Relaxed surfaces of Zr3Ru (I-42m)

Miller indices refer to the conventional cell with roughly a = 10.8 Å, c = 5.6 Å. A slab's termination, or an adsorbate's site, needn't be the most stable one. Unless it was free, the lattice is the bulk crystal's, which may come from another functional.

A (110) slab with H2O added as an adsorbate (H2ORu16Zr48), relaxed in r2SCAN with the first 32 atoms held:
67
Lattice="2.8774 7.5587 0 -8.6323 7.5587 0 0 0 28.7259" pbc="T T F"
Zr -4.035 7.559 6.369
Zr 1.72 7.559 6.369
Zr -2.763 2.844 6.696
Zr 0.115 4.715 6.696
Zr -5.64 10.402 6.696
Zr -2.763 12.274 6.696
Ru -0.007 2.23 7.156
Ru -2.884 5.329 7.156
Ru -2.884 9.789 7.156
Ru -5.762 12.887 7.156
Zr -6.955 7.559 7.672
Zr -1.2 7.559 7.672
Zr -1.546 1.438 9.284
Zr -1.522 4.482 9.29
Zr -4.423 6.12 9.284
Zr 1.332 6.12 9.284
Zr -4.423 8.997 9.284
Zr -7.276 10.636 9.29
Zr -1.522 10.636 9.29
Zr -4.399 12.04 9.29
Zr -7.284 7.559 10.711
Zr -1.53 7.559 10.711
Ru -0.066 2.198 11.551
Ru -2.944 5.36 11.551
Ru -2.944 9.757 11.551
Ru -5.821 12.919 11.551
Zr -2.962 2.684 12.018
Zr -0.084 4.875 12.018
Zr -5.839 10.242 12.018
Zr -2.962 12.434 12.018
Zr -4.281 7.559 12.446
Zr 1.474 7.559 12.446
Zr -7.157 7.556 13.787
Zr -1.405 7.556 13.783
Zr -0.082 2.696 14.203
Zr -2.968 4.871 14.217
Zr -2.96 10.233 14.211
Zr -5.83 12.429 14.201
Ru -5.812 5.349 14.679
Ru -0.083 5.361 14.683
Ru -5.817 9.758 14.657
Ru -0.085 9.757 14.679
Zr -4.431 7.547 15.545
Zr 1.39 7.564 15.48
Zr -1.545 3.068 16.93
Zr 1.333 4.454 16.907
Zr -7.333 8.976 16.87
Zr -4.42 10.608 16.938
Zr -4.491 13.634 16.912
Zr -4.423 4.459 16.951
Zr -1.529 6.118 16.968
Zr -1.56 8.97 16.962
Zr 1.441 7.461 18.464
Zr -4.044 7.538 18.603
Ru -5.832 9.683 19.03
Ru -5.817 5.327 19.052
Ru -0.011 9.773 19.097
Ru 0.004 5.29 19.153
Zr 0.103 2.785 19.478
Zr -2.75 4.717 19.53
Zr -2.784 10.384 19.539
Zr -5.68 12.202 19.514
Zr -1.241 7.589 19.932
Zr -6.885 7.487 19.956
H -5.456 6.765 22.041
H -5.481 8.304 22.015
O -6.063 7.525 22.104

A (110) slab with NH3 added as an adsorbate (H3NRu16Zr48), relaxed in r2SCAN with the first 32 atoms held:
68
Lattice="2.8774 7.5587 0 -8.6323 7.5587 0 0 0 28.7259" pbc="T T F"
Zr -4.035 7.559 6.369
Zr 1.72 7.559 6.369
Zr -2.763 2.844 6.696
Zr 0.115 4.715 6.696
Zr -5.64 10.402 6.696
Zr -2.763 12.274 6.696
Ru -0.007 2.23 7.156
Ru -2.884 5.329 7.156
Ru -2.884 9.789 7.156
Ru -5.762 12.887 7.156
Zr -6.955 7.559 7.672
Zr -1.2 7.559 7.672
Zr -1.546 1.438 9.284
Zr -1.522 4.482 9.29
Zr -4.423 6.12 9.284
Zr 1.332 6.12 9.284
Zr -4.423 8.997 9.284
Zr -7.276 10.636 9.29
Zr -1.522 10.636 9.29
Zr -4.399 12.04 9.29
Zr -7.284 7.559 10.711
Zr -1.53 7.559 10.711
Ru -0.066 2.198 11.551
Ru -2.944 5.36 11.551
Ru -2.944 9.757 11.551
Ru -5.821 12.919 11.551
Zr -2.962 2.684 12.018
Zr -0.084 4.875 12.018
Zr -5.839 10.242 12.018
Zr -2.962 12.434 12.018
Zr -4.281 7.559 12.446
Zr 1.474 7.559 12.446
Zr -7.157 7.559 13.784
Zr -1.405 7.557 13.783
Zr -0.084 2.695 14.202
Zr -2.97 4.873 14.217
Zr -2.961 10.235 14.211
Zr -5.829 12.431 14.202
Ru -5.814 5.351 14.681
Ru -0.078 5.363 14.682
Ru -5.819 9.755 14.662
Ru -0.081 9.757 14.679
Zr -4.426 7.546 15.541
Zr 1.381 7.562 15.484
Zr -1.538 3.068 16.929
Zr 1.337 4.46 16.903
Zr -7.33 8.98 16.877
Zr -4.417 10.605 16.937
Zr -4.475 13.634 16.92
Zr -4.419 4.458 16.955
Zr -1.538 6.114 16.966
Zr -1.551 8.969 16.955
Zr 1.489 7.484 18.491
Zr -4.06 7.527 18.603
Ru -5.823 9.693 19.046
Ru -5.813 5.317 19.069
Ru 0.006 5.297 19.139
Ru -0.007 9.776 19.098
Zr 0.114 2.797 19.476
Zr -2.75 4.706 19.537
Zr -2.779 10.375 19.532
Zr -5.669 12.21 19.502
Zr -1.237 7.567 19.909
Zr -6.899 7.501 19.957
N -6.6 7.539 22.3
H -6.004 6.746 22.522
H -6.079 8.389 22.499
H -7.418 7.51 22.898
